Relaxed structures: Fm-3m Cu(110) on P21/c La2SiO5(100)

6 cells of Cu(110) on 1 of La2SiO5(100), with [001] along [001]; the film is strained by −0.9% and −1.8% in the plane and +1.4% along its normal. The learned potential PET-MAD placed the film on the substrate, for up to three pairs of terminations. DFT then relaxed up to 6 Å on each side of the interface, with the rest of the substrate held and the rest of the film rigid, and the same atoms of each slab alone.

The slab of P21/c La2SiO5(100) alone (24 La, 60 O and 12 Si atoms), relaxed in r2SCAN+rVV10:
96
Lattice="7.0117 0 0 0 7.5015 0 0 0 38.4" pbc="T T F"
O 5.381 4.184 7.123
La 3.077 4.416 7.142
La 6.583 6.833 7.14
O 1.875 7.061 7.12
O 6.694 1.685 7.173
O 3.188 2.057 7.163
Si 2.995 0.573 7.753
Si 6.502 3.172 7.757
O 0.812 4.177 7.79
O 4.316 7.069 7.789
O 2.751 0.82 9.396
O 6.256 2.931 9.4
O 3.131 4.634 9.393
O 6.638 6.611 9.392
La 0.793 4.695 10.276
La 4.298 6.557 10.274
La 0.518 1.007 10.519
La 4.025 2.742 10.523
O 5.261 0.927 11.404
O 1.755 2.817 11.406
O 5.526 4.762 11.473
O 2.02 6.491 11.473
O 0.614 0.531 12.985
O 4.12 3.22 12.985
Si 5.333 4.335 13.037
Si 1.827 6.917 13.037
O 3.093 0.281 13.614
O 6.598 3.47 13.614
La 5.428 1.155 13.832
La 1.922 2.596 13.832
O 1.589 5.646 13.992
O 5.095 5.607 13.992
O 0.286 1.856 15.622
O 3.792 1.895 15.622
La 6.964 4.905 15.782
La 3.458 6.347 15.782
O 2.288 4.032 15.999
O 5.793 7.221 15.999
Si 0.047 0.585 16.577
Si 3.553 3.166 16.577
O 4.766 4.281 16.629
O 1.26 6.971 16.629
O 6.862 0.994 18.154
O 3.356 2.757 18.154
O 0.116 4.699 18.21
O 3.622 6.553 18.21
La 4.862 4.686 19.103
La 1.357 6.566 19.103
La 4.567 0.935 19.305
La 1.062 2.816 19.305
O 2.303 0.948 20.198
O 5.808 2.802 20.198
O 2.568 4.744 20.254
O 6.074 6.508 20.254
O 4.664 0.531 21.779
O 1.158 3.22 21.779
Si 2.371 4.335 21.831
Si 5.877 6.917 21.831
O 0.131 0.281 22.408
O 3.637 3.47 22.408
La 2.466 1.155 22.626
La 5.972 2.596 22.626
O 2.132 5.607 22.785
O 5.638 5.646 22.785
O 0.83 1.895 24.416
O 4.335 1.856 24.416
La 4.002 4.905 24.576
La 0.496 6.347 24.576
O 6.337 4.032 24.793
O 2.831 7.221 24.793
Si 4.097 0.585 25.371
Si 0.591 3.166 25.371
O 1.804 4.281 25.423
O 5.31 6.971 25.423
O 3.902 1.006 26.942
O 0.397 2.744 26.942
O 4.17 4.676 27.013
O 0.664 6.576 27.013
La 1.895 4.75 27.885
La 5.401 6.503 27.885
La 1.626 0.939 28.145
La 5.132 2.811 28.144
O 6.307 0.893 29.002
O 2.801 2.858 29.002
O 6.683 4.581 29.032
O 3.177 6.671 29.033
O 1.607 0.43 30.638
O 5.113 3.32 30.637
Si 6.432 4.336 30.674
Si 2.926 6.917 30.674
O 4.037 0.439 31.316
La 6.346 0.671 31.256
La 2.841 3.08 31.256
O 0.532 3.313 31.315
O 2.739 5.436 31.28
O 6.244 5.817 31.279

The strained slab of Fm-3m Cu(110) alone (60 Cu atoms), relaxed in r2SCAN+rVV10:
60
Lattice="7.0117 0 0 0 7.5015 0 0 0 25.6" pbc="T T F"
Cu 0.487 0.627 7.118
Cu 3.993 0.627 7.118
Cu 0.487 3.128 7.118
Cu 3.993 3.128 7.118
Cu 0.487 5.628 7.118
Cu 3.993 5.628 7.118
Cu 2.24 1.878 8.281
Cu 5.746 1.878 8.281
Cu 2.24 4.378 8.281
Cu 5.746 4.378 8.281
Cu 2.24 6.879 8.281
Cu 5.746 6.879 8.281
Cu 0.488 0.628 9.594
Cu 3.993 0.628 9.594
Cu 0.488 3.128 9.594
Cu 3.993 3.128 9.594
Cu 0.488 5.629 9.594
Cu 3.993 5.629 9.594
Cu 2.24 1.878 10.862
Cu 5.746 1.878 10.862
Cu 2.24 4.379 10.862
Cu 5.746 4.379 10.862
Cu 2.24 6.879 10.862
Cu 5.746 6.879 10.862
Cu 0.488 0.628 12.144
Cu 3.994 0.628 12.144
Cu 0.488 3.128 12.144
Cu 3.994 3.128 12.144
Cu 0.488 5.629 12.144
Cu 3.994 5.629 12.144
Cu 2.241 1.878 13.431
Cu 5.747 1.878 13.431
Cu 2.241 4.378 13.431
Cu 5.747 4.378 13.431
Cu 2.241 6.879 13.431
Cu 5.747 6.879 13.431
Cu 0.487 0.628 14.687
Cu 3.993 0.628 14.687
Cu 0.487 3.128 14.687
Cu 3.993 3.128 14.687
Cu 0.487 5.629 14.687
Cu 3.993 5.629 14.687
Cu 2.24 1.88 15.943
Cu 5.746 1.88 15.943
Cu 2.24 4.38 15.943
Cu 5.746 4.38 15.943
Cu 2.24 6.881 15.943
Cu 5.746 6.881 15.943
Cu 0.486 0.626 17.244
Cu 3.992 0.626 17.244
Cu 0.486 3.127 17.244
Cu 3.992 3.127 17.244
Cu 0.486 5.627 17.244
Cu 3.992 5.627 17.244
Cu 2.238 1.875 18.41
Cu 5.744 1.875 18.41
Cu 2.238 4.376 18.41
Cu 5.744 4.376 18.41
Cu 2.238 6.876 18.41
Cu 5.744 6.876 18.41
